Relaxed crystal structures

RbNi(CN)2Br (I4/mmm), relaxed in r2SCAN:
{"group": "I4/mmm", "cell": {"a": 7.067, "c": 11.526}, "sites": [["Rb", "4d", 0, 0.5, 0.25], ["Ni", "2a", 0, 0, 0], ["Ni", "2b", 0, 0, 0.5], ["C", "8h", 0.1831, 0.1831, 0], ["N", "8h", 0.2992, 0.2992, 0], ["Br", "4e", 0, 0, 0.2715]]}

RbAu(CN)2 (R-3m), relaxed in r2SCAN:
{"group": "R-3m", "cell": {"a": 4.431, "c": 28.112}, "sites": [["Au", "3a", 0, 0, 0], ["Rb", "3b", 0, 0, 0.5], ["C", "6c", 0, 0, 0.07], ["N", "6c", 0, 0, 0.1114]]}

RbLi(N3)2 (I4/mcm), relaxed in r2SCAN:
{"group": "I4/mcm", "cell": {"a": 7.329, "c": 10.03}, "sites": [["Rb", "4a", 0, 0, 0.25], ["Li", "4b", 0, 0.5, 0.25], ["N", "8h", 0.1506, 0.6506, 0], ["N", "16l", 0.1522, 0.6522, 0.117]]}

RbNa(N3)2 (I4/mcm), relaxed in r2SCAN:
{"group": "I4/mcm", "cell": {"a": 7.345, "c": 10.723}, "sites": [["Rb", "4a", 0, 0, 0.25], ["Na", "4b", 0, 0.5, 0.25], ["N", "8h", 0.1772, 0.6772, 0], ["N", "16l", 0.1782, 0.6782, 0.1095]]}

RbNa(N3)2 (C2/c), relaxed in r2SCAN:
{"group": "C2/c", "cell": {"a": 10.674, "b": 8.374, "c": 6.664, "beta": 106.73}, "sites": [["Na", "4e", 0, 0.1158, 0.25], ["Rb", "4e", 0, 0.6429, 0.25], ["N", "8f", 0.1367, 0.0846, 0.6184], ["N", "8f", 0.245, 0.1201, 0.7079], ["N", "8f", 0.3531, 0.155, 0.7982]]}

Rb2Na3(N3)5 (P-1), relaxed in r2SCAN:
{"group": "P-1", "cell": {"a": 10.311, "b": 6.879, "c": 6.534, "alpha": 110.09, "beta": 52.46, "gamma": 110.45}, "sites": [["Na", "1a", 0, 0, 0], ["Na", "2i", 0.3914, 0.2009, 0.006], ["Rb", "2i", 0.2171, 0.6147, 0.0213], ["N", "1b", 0, 0, 0.5], ["N", "2i", 0.098, 0.0212, 0.28], ["N", "2i", 0.8861, 0.3381, 0.3001], ["N", "2i", 0.7681, 0.3912, 0.5025], ["N", "2i", 0.6504, 0.4449, 0.706], ["N", "2i", 0.4588, 0.1004, 0.2789], ["N", "2i", 0.3724, 0.1455, 0.5079], ["N", "2i", 0.2857, 0.1913, 0.7367]]}

Rb2Na3(N3)5 (C2/m), relaxed in r2SCAN:
{"group": "C2/m", "cell": {"a": 6.859, "b": 19.163, "c": 5.709, "beta": 115.64}, "sites": [["Na", "2a", 0, 0, 0], ["Na", "4g", 0, 0.1931, 0], ["Rb", "4g", 0, 0.3826, 0], ["N", "2d", 0, 0.5, 0.5], ["N", "4i", 0.4108, 0, 0.2718], ["N", "4h", 0, 0.0966, 0.5], ["N", "8j", 0.9833, 0.0967, 0.2863], ["N", "4h", 0, 0.2707, 0.5], ["N", "8j", 0.3728, 0.2295, 0.2812]]}

Rb2Na3(N3)5 (P-1), relaxed in r2SCAN:
{"group": "P-1", "cell": {"a": 10.832, "b": 6.363, "c": 6.746, "alpha": 104.9, "beta": 48.44, "gamma": 107.26}, "sites": [["Na", "1a", 0, 0, 0], ["Na", "2i", 0.1808, 0.5954, -0.0114], ["Rb", "2i", 0.3598, 0.1904, 0.1004], ["N", "1b", 0, 0, 0.5], ["N", "2i", 0.0145, 0.9017, 0.3141], ["N", "2i", 0.9013, 0.3464, 0.2643], ["N", "2i", 0.8161, 0.3468, 0.4957], ["N", "2i", 0.7306, 0.348, 0.7278], ["N", "2i", 0.5315, 0.1915, 0.3192], ["N", "2i", 0.4103, 0.2163, 0.5403], ["N", "2i", 0.2879, 0.2409, 0.7612]]}

Rb2Na3(N3)5 (P-1), relaxed in r2SCAN:
{"group": "P-1", "cell": {"a": 11.029, "b": 6.345, "c": 5.564, "alpha": 72.3, "beta": 77.89, "gamma": 108.33}, "sites": [["Na", "1a", 0, 0, 0], ["Na", "2i", 0.1793, 0.6127, -0.0161], ["Rb", "2i", 0.3765, 0.1668, 0.0691], ["N", "1f", 0.5, 0, 0.5], ["N", "2i", 0.6051, 0.0378, 0.3516], ["N", "2i", 0.9648, 0.2365, 0.2673], ["N", "2i", 0.9317, 0.2234, 0.4881], ["N", "2i", 0.8982, 0.2099, 0.7085], ["N", "2i", 0.3305, 0.5403, 0.265], ["N", "2i", 0.2783, 0.4543, 0.4995], ["N", "2i", 0.2265, 0.3688, 0.7332]]}

RbNa(N3)2 (C2/m), relaxed in r2SCAN:
{"group": "C2/m", "cell": {"a": 10.854, "b": 3.943, "c": 7.095, "beta": 107.64}, "sites": [["Na", "2a", 0, 0, 0], ["Rb", "2d", 0, 0.5, 0.5], ["N", "4i", 0.1486, 0, 0.7968], ["N", "4i", 0.2575, 0, 0.8007], ["N", "4i", 0.3663, 0, 0.8027]]}

Rb2Na3(N3)5 (C2/m), relaxed in r2SCAN:
{"group": "C2/m", "cell": {"a": 6.611, "b": 20.238, "c": 5.739, "beta": 118.08}, "sites": [["Na", "2a", 0, 0, 0], ["Na", "4g", 0, 0.4128, 0], ["Rb", "4g", 0, 0.1981, 0], ["N", "2d", 0, 0.5, 0.5], ["N", "4i", 0.4392, 0, 0.272], ["N", "4h", 0, 0.0842, 0.5], ["N", "8j", 0.936, 0.0845, 0.2714], ["N", "4h", 0, 0.3218, 0.5], ["N", "8j", 0.5119, 0.1787, 0.3018]]}

Rb2Na3(N3)5 (P-1), relaxed in r2SCAN:
{"group": "P-1", "cell": {"a": 10.593, "b": 6.443, "c": 5.632, "alpha": 116.76, "beta": 83.99, "gamma": 107.35}, "sites": [["Na", "1a", 0, 0, 0], ["Na", "2i", 0.1761, 0.5801, 0.0145], ["Rb", "2i", 0.3927, 0.172, -0.105], ["N", "1g", 0, 0.5, 0.5], ["N", "2i", -0.0039, 0.4294, 0.2684], ["N", "2i", 0.1957, 0.027, 0.2514], ["N", "2i", 0.1664, 0.0803, 0.4741], ["N", "2i", 0.1383, 0.134, 0.6969], ["N", "2i", 0.3499, 0.6429, 0.3323], ["N", "2i", 0.3604, 0.6282, 0.5296], ["N", "2i", 0.3725, 0.6208, 0.7306]]}

Rb2Na3(N3)5 (P-1), relaxed in PBEsol:
{"group": "P-1", "cell": {"a": 10.611, "b": 6.665, "c": 5.686, "alpha": 115.37, "beta": 83.73, "gamma": 108.49}, "sites": [["Na", "1a", 0, 0, 0], ["Na", "2i", 0.1768, 0.5845, 0.0025], ["Rb", "2i", 0.393, 0.1869, -0.0349], ["N", "1g", 0, 0.5, 0.5], ["N", "2i", 0.0021, 0.4233, 0.2707], ["N", "2i", 0.1823, 0.0091, 0.2613], ["N", "2i", 0.1691, 0.0823, 0.4886], ["N", "2i", 0.157, 0.1561, 0.7162], ["N", "2i", 0.3625, 0.6491, 0.2924], ["N", "2i", 0.3624, 0.6635, 0.5068], ["N", "2i", 0.3639, 0.6806, 0.7221]]}
